Relaxed point defects in LaTa7O19 (P-6c2)

Each is one defect in a periodic cell, named by the atoms that it adds and removes. Nearby atoms may have rearranged, and its site needn't be the most stable one. Unless it was free, the lattice is the bulk crystal's, which may come from another functional.

La in place of one O atom (La7O113Ta42, charge +3), loosely relaxed in r2SCAN:
162
Lattice="9.3643 5.4065 0 0 10.813 0 0 0 20.0286" pbc="T T T"
Ta -0.001 3.601 0.014
La 3.114 5.402 0.007
Ta 3.107 9.001 0.02
La 6.242 10.805 0.011
Ta 6.239 14.401 0.01
La 9.358 16.207 0.009
O 8.364 10.287 1.15
O 1.603 3.823 1.152
O 5.241 4.871 1.159
O 2.498 7.496 1.154
O 8.753 7.501 1.156
O 4.717 9.223 1.162
O 2.112 10.282 1.159
O 5.633 12.898 1.154
O 7.847 14.625 1.151
O 3.114 5.396 2.664
O 6.236 10.799 2.665
O 9.357 16.207 2.666
O 1.571 1.791 3.086
O 3.877 3.118 3.079
Ta 1.987 3.731 3.124
Ta 5.128 5.256 3.129
O 0.772 5.859 3.086
O 7.014 5.855 3.085
Ta 2.236 7.212 3.12
O 4.688 7.194 3.089
Ta 8.479 7.209 3.132
O 0.751 8.522 3.087
O 6.999 8.522 3.085
Ta 5.108 9.134 3.132
Ta 2.008 10.668 3.129
Ta 8.252 10.663 3.115
O 3.889 11.269 3.085
Ta 5.356 12.614 3.125
O 7.813 12.598 3.086
Ta 8.226 14.542 3.116
O 3.111 9 3.38
O 9.36 9 3.376
O 6.235 14.4 3.379
O 2.088 4.047 5.025
O 4.806 5.17 5.031
O 2.47 6.976 5.02
O 8.706 6.971 5.03
O 5.193 9.453 5.031
O 1.68 10.586 5.03
O 7.931 10.566 5.016
O 5.581 12.364 5.025
O 8.306 14.862 5.018
O 0.014 3.584 6.727
O 3.106 9.016 6.736
O 6.217 14.392 6.729
O 1.565 1.784 6.944
O 3.875 3.12 6.941
Ta 2.006 3.741 6.876
Ta 5.116 5.262 6.893
Ta 2.237 7.213 6.864
Ta 8.479 7.199 6.893
Ta 5.111 9.148 6.896
Ta 1.99 10.675 6.883
Ta 8.254 10.655 6.86
O 3.903 11.257 6.939
Ta 5.365 12.593 6.877
Ta 8.221 14.54 6.861
O 7.01 5.844 6.966
O 0.777 5.851 6.953
O 4.676 7.204 6.966
O 0.754 8.534 6.961
O 7.012 8.535 6.964
O 7.795 12.596 6.952
O 3.1 5.41 7.415
O 6.261 10.801 7.414
O 9.346 16.185 7.417
O 5.222 4.895 8.908
O 8.731 7.485 8.902
O 2.447 7.566 8.889
O 4.746 9.23 8.909
O 8.457 10.295 8.887
O 7.792 14.54 8.885
O 1.77 3.646 8.986
O 2.186 10.522 8.986
O 5.394 12.835 8.984
Ta 0.02 3.589 9.983
La 3.117 5.526 10.002
Ta 3.111 9.008 9.99
La 6.361 10.744 9.998
Ta 6.212 14.393 9.989
La 9.228 16.133 9.995
La 3.092 12.565 10.598
O 0.745 1.997 11.079
O 4.455 3.687 11.093
O 1.502 9.276 11.142
O 4.085 10.448 11.111
O 1.041 4.855 11.169
O 7.142 4.853 11.161
O 3.75 7.574 11.168
O 7.824 9.183 11.174
O 6.825 12.889 11.154
O 3.16 5.365 12.683
O 9.34 5.415 12.668
O 6.321 10.809 12.662
O 2.358 2.929 12.931
O 4.513 12.513 12.904
Ta 1.123 5.353 13.128
O 5.525 5.995 13.09
O 1.642 7.24 13.057
O 7.858 7.207 13.089
O 5.45 8.611 13.079
Ta 1.144 9.218 13.135
O 8.668 11.401 13.065
Ta 7.172 12.66 13.128
O 8.549 14.031 13.078
Ta 0.703 1.803 13.198
Ta 4.159 3.647 13.196
Ta 7.31 5.223 13.167
Ta 3.981 7.211 13.167
Ta 7.393 9.131 13.167
Ta 4.384 10.548 13.209
O 6.143 3.58 13.327
O 3.126 9.072 13.343
O 0.025 3.648 13.358
O 0.782 1.507 15.018
O 4.076 3.961 15.024
O 1.454 5.17 14.989
O 7.649 5.17 15.013
O 3.768 7.005 15.02
O 1.046 9.461 15.019
O 7.281 9.466 15.007
O 6.857 12.393 14.986
O 4.524 10.666 15.05
O 6.228 3.6 16.643
O 9.362 8.986 16.618
O 3.121 9.02 16.672
Ta 1.112 5.235 16.89
Ta 7.352 5.246 16.923
O 1.532 7.188 16.943
Ta 3.999 7.221 16.928
O 7.793 7.191 16.942
Ta 1.112 9.111 16.906
Ta 7.371 9.132 16.923
O 8.583 11.263 16.925
Ta 7.104 12.608 16.891
O 8.576 13.94 16.941
Ta 0.883 1.806 16.955
O 2.337 3.155 16.988
Ta 4.249 3.735 16.951
O 5.459 5.862 16.958
O 5.481 8.533 16.952
Ta 4.211 10.679 16.97
O 2.36 11.315 17.017
O 4.663 12.616 16.997
O 3.115 5.41 17.37
O 6.235 10.805 17.374
O 9.362 16.204 17.372
O 0.606 2.089 18.894
O 4.621 3.822 18.9
O 0.986 4.866 18.867
O 7.231 4.873 18.882
O 3.73 7.505 18.887
O 1.512 9.224 18.882
O 7.758 9.222 18.874
O 4.12 10.29 18.91
O 6.842 12.911 18.869

La in place of one O atom (La7O113Ta42, charge +5), loosely relaxed in r2SCAN:
162
Lattice="9.3643 5.4065 0 0 10.813 0 0 0 20.0286" pbc="T T T"
Ta 6.225 3.615 0.006
La 3.115 5.407 0.004
Ta 3.121 9.006 0.018
Ta 9.357 8.999 0.023
La 6.231 10.803 0.02
La 9.351 16.209 0.006
O 1.61 3.822 1.14
O 2.112 10.296 1.14
O 5.615 12.908 1.14
O 5.234 4.877 1.171
O 2.509 7.505 1.158
O 8.753 7.504 1.166
O 4.708 9.228 1.178
O 8.366 10.284 1.155
O 7.83 14.642 1.155
O 3.115 5.405 2.673
O 9.351 5.402 2.667
O 6.235 10.805 2.669
O 1.572 1.798 3.065
O 3.873 3.126 3.066
Ta 1.981 3.736 3.09
O 0.777 5.861 3.092
O 7.005 5.867 3.106
Ta 2.24 7.222 3.124
O 4.677 7.207 3.117
Ta 8.473 7.214 3.144
O 0.752 8.534 3.084
O 6.996 8.532 3.108
Ta 2.01 10.679 3.085
Ta 8.253 10.672 3.117
O 3.888 11.276 3.066
Ta 5.346 12.631 3.081
O 7.811 12.605 3.081
Ta 8.224 14.548 3.114
Ta 5.123 5.265 3.151
Ta 5.104 9.148 3.156
O -0.001 3.598 3.393
O 3.103 9.019 3.403
O 6.229 14.404 3.401
O 2.137 4.02 5.017
O 2.462 6.994 5.039
O 7.936 10.571 5.027
O 1.681 10.652 5.016
O 5.534 12.349 5.009
O 8.306 14.869 5.027
O 4.796 5.181 5.063
O 8.715 6.979 5.051
O 5.184 9.47 5.07
O 0.035 3.573 6.714
O 6.202 3.595 6.713
O 3.102 9.045 6.723
Ta 1.999 3.799 6.841
Ta 1.931 10.637 6.839
Ta 5.433 12.592 6.831
Ta 5.115 5.29 6.923
Ta 2.254 7.232 6.878
Ta 8.446 7.213 6.904
Ta 5.094 9.181 6.932
Ta 8.267 10.638 6.865
O 7.777 12.601 6.942
Ta 8.207 14.543 6.864
O 0.788 5.85 6.951
O 6.984 5.88 6.993
O 4.657 7.236 7.014
O 0.766 8.566 6.97
O 7.015 8.567 6.998
O 1.63 1.781 7.121
O 3.858 3.092 7.108
O 3.904 11.28 7.107
O 3.099 5.427 7.415
O 6.276 10.813 7.412
O 9.326 16.196 7.395
O 5.208 4.882 8.937
O 8.759 7.49 8.907
O 2.47 7.596 8.924
O 8.476 10.284 8.898
O 7.77 14.572 8.887
O 1.772 3.724 8.977
O 4.707 9.295 8.971
O 2.119 10.465 8.979
O 5.479 12.835 8.959
La 3.138 12.602 9.45
Ta 0.028 3.569 10.025
La 9.231 5.336 10.012
La 6.399 10.742 10.007
Ta 6.227 14.399 10.045
La 3.135 5.534 10.052
Ta 3.074 9.034 10.066
O 0.825 2.004 11.063
O 4.414 3.569 11.066
O 6.874 12.889 11.132
O 1.056 4.842 11.219
O 7.163 4.892 11.185
O 3.745 7.59 11.226
O 7.847 9.141 11.178
O 1.426 9.215 11.17
O 3.961 10.604 11.157
O 6.369 10.737 12.559
O 3.165 5.284 12.731
O 0.087 10.818 12.705
O 1.633 7.215 13.045
O 2.505 2.449 13.051
Ta 4.127 3.505 13.147
Ta 1.065 5.379 13.148
O 5.553 6.11 13.139
O 7.872 7.23 13.064
O 5.423 8.663 13.131
O 8.593 11.322 13.101
O 4.866 12.448 13.101
O 8.495 13.951 13.093
Ta 0.699 1.828 13.177
Ta 7.291 5.284 13.174
Ta 3.988 7.206 13.194
Ta 0.99 9.04 13.169
Ta 7.452 9.162 13.189
Ta 4.48 10.479 13.155
Ta 7.007 12.628 13.156
O 6.113 3.648 13.264
O 3.015 9.24 13.266
O 0.085 3.616 13.383
O 0.772 1.468 14.988
O 4.075 3.931 14.963
O 1.444 5.179 14.978
O 7.675 5.164 14.987
O 3.704 7.086 15.018
O 1.028 9.389 15.011
O 7.283 9.464 15
O 4.485 10.638 15.022
O 6.886 12.383 15.007
O 6.239 3.609 16.611
O 9.362 8.97 16.567
O 3.102 9.026 16.702
Ta 0.881 1.804 16.945
Ta 4.26 3.776 16.908
Ta 1.116 5.194 16.904
Ta 7.378 5.24 16.919
O 5.46 5.844 16.899
Ta 4.046 7.247 16.944
O 7.815 7.182 16.934
O 5.516 8.507 16.931
Ta 1.09 9.036 16.941
Ta 7.396 9.153 16.948
Ta 4.193 10.71 16.947
O 8.537 11.194 16.947
Ta 7.07 12.599 16.934
O 2.325 3.21 16.963
O 1.452 7.154 16.953
O 2.406 11.412 17.005
O 4.712 12.642 16.98
O 8.548 13.928 16.97
O 3.122 5.44 17.343
O 0.027 10.779 17.345
O 6.21 10.791 17.382
O 0.599 2.09 18.876
O 4.63 3.851 18.87
O 0.982 4.856 18.865
O 7.228 4.886 18.867
O 3.748 7.507 18.88
O 1.499 9.205 18.883
O 7.75 9.203 18.882
O 4.113 10.286 18.897
O 6.834 12.915 18.887

La in place of one O atom (La7O113Ta42, charge -1), loosely relaxed in r2SCAN:
162
Lattice="9.3643 5.4065 0 0 10.813 0 0 0 20.0286" pbc="T T T"
Ta 3.12 9.012 0.007
O 1.65 3.809 1.077
O 5.275 4.908 1.102
O 2.445 7.522 1.128
O 8.726 7.479 1.081
O 4.746 9.174 1.13
O 2.167 10.344 1.13
O 8.358 10.329 1.078
O 5.596 12.927 1.101
O 7.856 14.605 1.102
O 3.163 5.543 2.609
O 0.099 10.701 2.619
O 6.102 10.778 2.614
O 3.973 3.284 3.011
Ta 2.026 3.864 3.036
O 7.101 5.736 3.007
Ta 8.575 7.128 3.041
O 4.983 7.185 3.048
O 0.585 8.276 3.047
Ta 8.125 10.624 3.042
O 3.779 11.54 3.045
O 7.647 12.604 3
Ta 5.131 5.211 3.115
Ta 2.117 7.228 3.115
Ta 5.156 9.037 3.116
Ta 2.085 10.781 3.114
Ta 5.42 12.657 3.108
Ta 8.186 14.577 3.113
O 1.361 1.91 3.16
O 0.786 5.618 3.158
O 7.209 8.671 3.163
O 3.112 9.007 3.275
O 6.244 3.606 3.431
La 0.008 3.607 5.017
O 2.322 4.011 5.033
O 4.869 5.25 5.006
O 8.558 6.806 5.037
O 2.464 7.006 4.975
O 5.176 9.452 4.975
O 1.719 10.58 4.975
O 7.858 10.811 5.036
O 5.515 12.395 5.003
O 8.359 14.787 5.004
O 3.12 9.009 6.638
O 6.241 14.415 6.638
O 1.53 1.805 6.859
Ta 5.127 5.253 6.901
O 0.798 5.822 6.862
Ta 2.242 7.222 6.876
O 4.729 7.217 6.942
O 0.758 8.504 6.946
O 7.034 8.577 6.863
Ta 5.112 9.146 6.879
Ta 2.012 10.677 6.876
O 3.875 11.295 6.94
Ta 5.375 12.626 6.893
Ta 8.226 14.565 6.898
O 3.935 3.138 7.001
Ta 2.057 3.759 7.004
O 7.002 5.821 6.988
Ta 8.461 7.153 7.007
Ta 8.211 10.726 7.007
O 7.794 12.654 6.992
O 3.139 5.445 7.395
O 9.36 9.008 7.429
O 0.024 10.777 7.4
O 6.201 10.808 7.399
O 5.252 4.897 8.897
O 2.499 7.511 8.863
O 4.733 9.217 8.862
O 2.139 10.305 8.863
O 5.63 12.913 8.891
O 7.854 14.638 8.896
O 1.821 3.717 9.053
O 8.544 7.377 9.055
O 8.363 10.541 9.054
Ta 9.363 9.011 9.842
Ta 3.12 9.012 9.995
Ta 6.243 14.416 10.008
La 3.144 5.417 10.064
La 6.224 10.827 10.062
La 9.363 16.196 10.063
O 0.621 2.136 11.147
O 0.963 4.876 11.148
O 7.777 9.206 11.146
O 4.641 3.827 11.18
O 7.24 4.874 11.181
O 3.74 7.524 11.165
O 1.52 9.214 11.163
O 4.102 10.29 11.163
O 6.846 12.919 11.181
O 3.123 5.415 12.653
O 0.006 10.81 12.653
O 6.237 10.812 12.653
Ta 0.881 1.825 13.077
O 2.357 3.15 13.078
Ta 4.251 3.738 13.141
Ta 1.099 5.252 13.078
Ta 7.36 5.255 13.141
O 5.475 5.883 13.091
O 1.542 7.206 13.068
Ta 4.003 7.221 13.135
O 7.787 7.197 13.073
O 5.471 8.548 13.07
Ta 1.128 9.132 13.134
Ta 7.382 9.13 13.078
Ta 4.23 10.666 13.136
O 2.357 11.294 13.064
O 8.589 11.295 13.074
O 4.668 12.613 13.095
Ta 7.115 12.621 13.142
O 8.591 13.957 13.096
O 0 3.606 13.381
O 6.244 3.607 13.398
O 3.121 9.013 13.392
O 0.652 1.568 14.988
O 4.157 4.083 15.017
O 1.439 5.192 14.99
O 7.706 5.175 15.017
O 3.764 6.975 15.016
O 1.037 9.469 15.015
O 7.275 9.462 14.988
O 4.563 10.591 15.015
O 6.868 12.369 15.018
O 0.001 3.608 16.641
O 6.243 3.607 16.649
O 3.122 9.013 16.654
Ta 0.862 1.803 16.853
O 2.339 3.149 16.918
Ta 4.241 3.72 16.888
Ta 1.129 5.25 16.853
Ta 7.35 5.271 16.886
O 5.484 5.906 16.946
O 1.552 7.206 16.942
Ta 3.999 7.22 16.889
O 7.799 7.213 16.918
O 5.467 8.562 16.937
Ta 1.131 9.141 16.889
Ta 7.372 9.158 16.853
Ta 4.234 10.661 16.889
O 2.348 11.282 16.94
O 8.597 11.28 16.921
O 4.647 12.608 16.948
Ta 7.135 12.624 16.889
O 8.604 13.946 16.944
O 3.127 5.408 17.36
O 9.362 5.405 17.361
O 6.242 10.819 17.361
O 0.613 2.102 18.852
O 4.629 3.832 18.854
O 0.997 4.888 18.855
O 7.247 4.889 18.856
O 3.733 7.513 18.875
O 1.514 9.235 18.875
O 7.754 9.231 18.852
O 4.117 10.29 18.875
O 6.854 12.907 18.856
Ta 0 3.605 19.98
Ta 6.243 3.608 20.014
La 3.139 5.418 19.989
La 0 10.799 19.991
La 6.229 10.818 19.991

La in place of one O atom (La7O113Ta42, charge +2, atomic moments summing to 0.8 μB), loosely relaxed in r2SCAN:
162
Lattice="9.3643 5.4065 0 0 10.813 0 0 0 20.0286" pbc="T T T"
O 1.622 3.793 1.127
O 5.247 4.87 1.146
O 8.711 7.469 1.084
O 4.737 9.178 1.14
O 8.395 10.348 1.093
O 7.836 14.594 1.14
O 2.447 7.516 1.166
O 2.155 10.334 1.152
O 5.609 12.911 1.154
O 3.193 5.561 2.628
O 0.094 10.662 2.618
O 6.07 10.757 2.643
Ta 8.071 10.752 2.947
Ta 2.183 3.845 2.969
O 7.071 5.662 3.012
Ta 8.445 6.971 2.976
O 1.256 1.986 3.138
O 4 3.272 3.085
Ta 5.122 5.2 3.148
O 0.771 5.546 3.128
Ta 2.063 7.202 3.12
O 5.095 7.193 3.071
O 0.535 8.229 3.071
O 7.439 8.734 3.111
Ta 5.07 9.032 3.12
Ta 2.073 10.801 3.111
O 3.747 11.585 3.065
Ta 5.419 12.637 3.147
O 7.606 12.623 3.075
Ta 8.166 14.559 3.125
O 3.102 9.014 3.283
O 6.226 14.406 3.481
La 9.342 8.94 4.721
O 1.707 10.594 4.949
O 4.837 5.244 5.024
O 8.509 6.771 4.995
O 2.471 7.008 4.953
O 5.231 9.44 4.961
O 5.554 12.356 5.027
O 8.345 14.824 5.01
O 2.239 4.007 5.06
O 7.946 10.78 5.07
O 6.205 3.604 6.631
O 3.165 9.022 6.575
O 1.487 1.795 6.806
O 7.016 8.48 6.836
Ta 5.146 5.293 6.929
O 0.763 6.021 6.904
Ta 2.262 7.274 6.878
O 0.812 8.645 6.916
Ta 5.156 9.143 6.883
Ta 2.009 10.633 6.878
O 3.888 11.286 6.939
Ta 5.391 12.592 6.923
Ta 8.199 14.654 6.907
O 0.029 3.688 6.951
Ta 2.124 3.702 7.002
O 7.054 5.791 7.023
O 4.739 7.216 6.956
Ta 8.495 7.185 6.956
Ta 8.284 10.859 6.992
O 7.797 12.712 7.045
O 3.891 3.057 7.072
O 3.127 5.432 7.347
O 0.021 10.817 7.417
O 6.262 10.804 7.381
O 2.526 7.531 8.834
O 4.746 9.234 8.84
O 2.152 10.317 8.845
O 1.686 3.787 8.931
O 5.231 4.885 8.88
O 8.701 7.501 8.928
O 8.389 10.4 8.94
O 5.65 12.904 8.887
O 7.847 14.66 8.894
Ta 3.134 9.028 10.011
Ta 9.359 9.022 10.035
Ta 6.248 14.417 10.04
La 9.362 16.215 10.05
La 3.136 5.429 10.056
La 6.237 10.825 10.056
O 1.521 9.234 11.144
O 4.121 10.299 11.15
O 0.621 2.117 11.164
O 4.633 3.833 11.17
O 0.995 4.893 11.163
O 7.237 4.891 11.173
O 3.738 7.524 11.15
O 7.759 9.223 11.161
O 6.854 12.919 11.175
O 0.005 0.006 12.657
O 3.123 5.416 12.659
O 6.248 10.814 12.66
Ta 0.896 1.816 13.128
O 2.356 3.15 13.091
Ta 4.255 3.742 13.148
Ta 1.11 5.265 13.135
O 5.472 5.883 13.09
O 1.547 7.21 13.074
Ta 4 7.221 13.137
O 7.779 7.207 13.087
O 5.469 8.555 13.08
Ta 1.126 9.14 13.13
Ta 7.37 9.132 13.136
Ta 4.242 10.67 13.141
O 2.363 11.299 13.073
O 8.599 11.296 13.09
O 4.675 12.616 13.092
O 8.593 13.961 13.087
Ta 7.36 5.262 13.15
Ta 7.121 12.625 13.153
O 0.002 3.607 13.382
O 6.247 3.61 13.394
O 3.122 9.019 13.373
O 0.632 1.553 15.005
O 4.155 4.073 15.027
O 1.453 5.184 15.015
O 7.693 5.181 15.029
O 3.763 6.974 15.016
O 1.031 9.462 15.012
O 7.27 9.475 15.015
O 4.568 10.587 15.017
O 6.878 12.369 15.029
O 6.236 3.601 16.673
O 3.115 9.003 16.662
O 9.363 9.005 16.664
Ta 0.861 1.786 16.863
O 2.329 3.135 16.935
Ta 4.231 3.696 16.89
Ta 1.125 5.246 16.875
Ta 7.335 5.271 16.894
O 1.552 7.194 16.95
Ta 3.992 7.211 16.884
O 5.458 8.568 16.948
Ta 1.123 9.134 16.878
Ta 7.367 9.153 16.874
Ta 4.233 10.646 16.884
O 2.336 11.264 16.938
Ta 7.134 12.62 16.897
O 5.486 5.919 16.958
O 7.8 7.214 16.952
O 8.591 11.258 16.959
O 4.635 12.594 16.954
O 8.605 13.924 16.955
O 3.128 5.398 17.375
O 6.236 10.814 17.383
O 9.352 16.206 17.377
O 0.629 2.081 18.875
O 4.617 3.82 18.874
O 1.008 4.867 18.882
O 7.233 4.874 18.88
O 3.727 7.508 18.89
O 1.508 9.214 18.885
O 7.741 9.219 18.889
O 4.095 10.288 18.888
O 6.836 12.898 18.879
Ta 9.357 8.98 19.934
Ta 6.226 3.594 20.013
La 3.154 5.435 19.962
Ta 3.107 9.005 20.023
La 6.181 10.818 19.966
La 9.361 16.156 19.964

La in place of one O atom (La7O113Ta42, charge +4, atomic moments summing to 0.6 μB), loosely relaxed in r2SCAN:
162
Lattice="9.3643 5.4065 0 0 10.813 0 0 0 20.0286" pbc="T T T"
Ta 6.222 3.609 0
Ta 3.122 9.004 0.009
Ta 9.357 8.997 0.023
La 6.23 10.803 0.016
La 9.353 16.208 0.007
O 1.609 3.819 1.146
O 2.113 10.292 1.146
O 5.617 12.905 1.146
O 5.234 4.873 1.174
O 2.51 7.501 1.161
O 8.752 7.502 1.173
O 4.709 9.227 1.179
O 8.363 10.282 1.16
O 7.83 14.639 1.162
O 3.115 5.401 2.675
O 9.35 5.399 2.674
O 6.234 10.803 2.671
O 1.57 1.793 3.066
O 3.87 3.118 3.067
Ta 1.982 3.731 3.095
Ta 5.125 5.265 3.149
O 0.775 5.859 3.091
O 7.005 5.866 3.109
Ta 2.238 7.219 3.122
O 4.678 7.206 3.114
O 0.752 8.531 3.083
O 6.997 8.533 3.112
Ta 2.008 10.672 3.089
Ta 8.251 10.667 3.121
O 3.888 11.27 3.071
Ta 5.347 12.627 3.087
O 7.81 12.601 3.086
Ta 8.222 14.544 3.118
Ta 8.476 7.211 3.154
Ta 5.103 9.147 3.155
O 0.001 3.595 3.395
O 3.102 9.014 3.401
O 6.227 14.402 3.401
O 2.134 4.016 5.017
O 2.46 6.99 5.036
O 1.683 10.65 5.018
O 7.934 10.561 5.025
O 5.539 12.348 5.01
O 8.308 14.861 5.028
O 4.792 5.175 5.055
O 8.711 6.97 5.054
O 5.176 9.469 5.063
O 0.034 3.546 6.704
O 6.222 3.595 6.7
O 3.082 9.05 6.726
Ta 1.996 3.81 6.848
Ta 1.958 10.682 6.846
Ta 5.45 12.594 6.839
Ta 5.101 5.265 6.92
O 0.797 5.804 6.947
Ta 2.247 7.225 6.878
Ta 8.418 7.198 6.914
Ta 5.076 9.175 6.928
Ta 8.258 10.603 6.87
O 7.756 12.576 6.94
Ta 8.229 14.513 6.866
O 6.962 5.894 6.998
O 4.648 7.232 6.998
O 0.731 8.488 6.965
O 7.013 8.575 6.988
O 1.681 1.795 7.12
O 3.886 3.133 7.08
O 3.918 11.282 7.082
O 3.098 5.431 7.418
O 6.271 10.799 7.406
O 9.34 16.185 7.372
O 5.204 4.876 8.926
O 8.771 7.479 8.893
O 2.464 7.593 8.915
O 8.469 10.262 8.893
O 7.771 14.566 8.876
O 1.778 3.717 8.975
O 4.713 9.289 8.951
O 2.127 10.474 8.961
O 5.466 12.827 8.953
La 3.14 12.605 9.486
Ta 0.037 3.566 10.042
La 6.385 10.742 10.015
Ta 6.22 14.399 10.042
La 9.231 16.138 10.01
La 3.132 5.537 10.064
Ta 3.083 9.03 10.059
O 0.845 1.993 11.048
O 4.407 3.569 11.052
O 3.977 10.586 11.136
O 6.867 12.891 11.132
O 1.043 4.862 11.195
O 7.133 4.897 11.157
O 3.754 7.587 11.198
O 7.837 9.138 11.165
O 1.463 9.258 11.166
O 9.338 5.398 12.648
O 6.343 10.766 12.58
O 3.166 5.328 12.708
O 1.578 7.237 13.047
O 2.457 2.645 13.057
Ta 4.116 3.532 13.143
Ta 1.089 5.393 13.147
O 5.568 6.119 13.101
O 7.899 7.247 13.09
O 5.448 8.672 13.115
O 8.568 11.268 13.102
O 4.811 12.475 13.104
O 8.516 13.96 13.109
Ta 0.708 1.777 13.174
Ta 7.293 5.279 13.171
Ta 4.003 7.225 13.19
Ta 1.052 9.143 13.17
Ta 7.484 9.201 13.198
Ta 4.445 10.498 13.156
Ta 7.04 12.658 13.151
O 6.126 3.653 13.267
O 3.087 9.109 13.291
O 0.11 3.619 13.363
O 0.745 1.467 15.003
O 4.096 3.969 14.976
O 1.443 5.2 14.989
O 7.665 5.176 14.998
O 3.73 7.044 15.027
O 1.044 9.423 15.035
O 7.279 9.463 15.019
O 4.481 10.625 15.034
O 6.877 12.382 15.007
O 6.244 3.604 16.626
O 9.356 8.977 16.577
O 3.109 9.023 16.717
Ta 0.87 1.812 16.938
Ta 4.267 3.8 16.894
Ta 1.114 5.197 16.903
Ta 7.395 5.221 16.919
O 5.454 5.811 16.923
Ta 4.054 7.241 16.936
O 5.537 8.463 16.946
Ta 1.089 9.028 16.935
Ta 7.389 9.142 16.949
Ta 4.178 10.73 16.941
Ta 7.058 12.59 16.924
O 2.317 3.225 16.961
O 1.44 7.155 16.961
O 7.83 7.173 16.955
O 8.533 11.202 16.958
O 2.409 11.435 17.015
O 4.723 12.651 16.978
O 8.537 13.946 16.97
O 3.117 5.446 17.361
O 0.037 10.778 17.362
O 6.199 10.78 17.383
O 0.598 2.093 18.884
O 4.629 3.843 18.88
O 0.977 4.859 18.874
O 7.232 4.882 18.881
O 3.75 7.503 18.888
O 1.5 9.204 18.891
O 7.748 9.206 18.891
O 4.111 10.289 18.901
O 6.835 12.909 18.89
La 3.115 5.4 20.025

La in place of one Ta atom (La7O114Ta41, charge -2), loosely relaxed in r2SCAN:
162
Lattice="9.3643 5.4065 0 0 10.813 0 0 0 20.0286" pbc="T T T"
La 9.361 9.012 0.009
La 6.133 10.877 -0.002
Ta 6.243 14.416 0.022
O 2.065 3.78 1.137
O 8.485 7.132 1.138
O 8.181 10.715 1.14
O 5.295 4.893 1.195
O 2.534 7.521 1.156
O 4.704 9.247 1.156
O 2.124 10.265 1.157
O 5.599 12.951 1.193
O 7.831 14.592 1.194
O 3.155 5.439 2.733
O 0.012 10.763 2.732
O 6.197 10.823 2.734
O 9.363 9.008 2.919
Ta 2.03 3.731 3.043
Ta 8.453 7.196 3.044
Ta 8.252 10.719 3.045
O 1.567 1.786 3.072
O 0.795 5.865 3.073
Ta 2.247 7.222 3.132
O 4.731 7.213 3.095
O 0.745 8.494 3.091
O 6.994 8.543 3.074
Ta 5.11 9.153 3.133
Ta 2.012 10.676 3.133
O 3.877 11.301 3.091
O 3.909 3.136 3.194
Ta 5.133 5.262 3.176
O 7.017 5.836 3.195
Ta 5.374 12.629 3.178
O 7.792 12.632 3.197
Ta 8.226 14.562 3.177
O 6.24 3.603 3.43
O 3.119 9.01 3.382
O 1.993 4.04 4.995
O 2.48 6.988 5.022
O 8.743 7.063 4.994
O 5.189 9.471 5.023
O 7.993 10.518 4.994
O 1.693 10.574 5.022
O 4.79 5.187 5.055
O 5.595 12.361 5.055
O 8.343 14.885 5.055
O 6.242 3.603 6.681
O 3.119 9.009 6.679
O 9.363 9.008 6.73
O 1.571 1.801 6.933
Ta 1.986 3.763 6.857
Ta 5.141 5.275 6.917
O 0.777 5.864 6.933
Ta 2.239 7.213 6.889
Ta 8.507 7.213 6.857
O 7.008 8.539 6.937
Ta 5.121 9.148 6.89
Ta 2.011 10.683 6.891
Ta 8.241 10.659 6.859
Ta 5.356 12.63 6.916
O 7.817 12.606 6.948
Ta 8.238 14.545 6.917
O 3.878 3.131 6.955
O 7.025 5.873 6.951
O 4.702 7.209 6.969
O 0.76 8.526 6.973
O 3.893 11.279 6.97
O 3.119 5.407 7.371
O 0.003 10.811 7.371
O 6.241 10.809 7.372
O 1.615 3.824 8.875
O 5.245 4.893 8.888
O 2.503 7.5 8.877
O 8.746 7.5 8.875
O 4.738 9.23 8.876
O 2.124 10.306 8.876
O 8.367 10.305 8.874
O 5.631 12.909 8.888
O 7.854 14.64 8.888
La -0.001 0.034 10.014
Ta -0.001 3.604 10.014
Ta 6.242 3.605 10.032
La 3.092 5.39 10.013
Ta 3.12 9.011 9.995
La 6.271 10.796 10.014
O 3.734 7.504 11.14
O 1.506 9.231 11.139
O 4.121 10.294 11.139
O 0.617 2.096 11.154
O 4.622 3.82 11.151
O 0.999 4.894 11.153
O 7.241 4.895 11.151
O 7.745 9.228 11.154
O 6.861 12.908 11.152
O 3.124 5.405 12.656
O 9.362 5.408 12.656
O 6.244 10.818 12.656
O 2.345 3.147 13.095
Ta 4.24 3.729 13.137
Ta 7.36 5.266 13.14
O 5.483 5.892 13.055
O 1.544 7.2 13.074
Ta 4.01 7.219 13.11
O 7.793 7.208 13.094
O 5.475 8.556 13.079
Ta 1.125 9.13 13.111
Ta 4.227 10.67 13.112
O 2.348 11.294 13.073
O 8.595 11.288 13.092
O 4.659 12.614 13.057
Ta 7.126 12.617 13.138
O 8.592 13.953 13.06
Ta 0.856 1.804 13.171
Ta 1.13 5.245 13.171
Ta 7.375 9.16 13.17
O 0.001 3.608 13.301
O 6.242 3.607 13.349
O 3.121 9.012 13.347
O 0.618 1.657 15.033
O 4.173 4.059 15.005
O 1.38 5.12 15.033
O 7.675 5.17 15.006
O 3.765 6.959 14.972
O 7.368 9.447 15.033
O 1.024 9.476 14.973
O 4.578 10.6 14.973
O 6.878 12.396 15.005
O 6.243 3.605 16.645
O 3.12 9.016 16.598
O 1.573 7.223 16.835
O 5.44 8.562 16.831
O 2.362 11.27 16.835
Ta 4.249 3.736 16.895
Ta 7.356 5.254 16.896
O 5.499 5.914 16.934
Ta 3.987 7.221 16.851
Ta 1.13 9.141 16.852
Ta 4.237 10.658 16.851
O 4.634 12.619 16.937
Ta 7.118 12.622 16.895
O 8.604 13.925 16.932
Ta 0.91 1.784 16.985
O 2.356 3.163 16.957
Ta 1.12 5.294 16.985
O 7.794 7.19 16.956
Ta 7.329 9.117 16.984
O 8.586 11.298 16.955
O 9.363 9.013 17.088
O 3.17 5.422 17.298
O 6.21 10.847 17.296
O 9.353 16.174 17.294
O 3.764 7.549 18.834
O 1.531 9.187 18.833
O 4.068 10.302 18.835
O 0.873 1.735 18.889
O 4.659 3.84 18.871
O 7.239 4.857 18.872
O 1.185 5.295 18.89
O 7.305 9.185 18.887
O 6.831 12.928 18.872
La 3.236 5.474 20.026
Ta 3.122 9.012 20.007
La 9.362 16.087 20.026
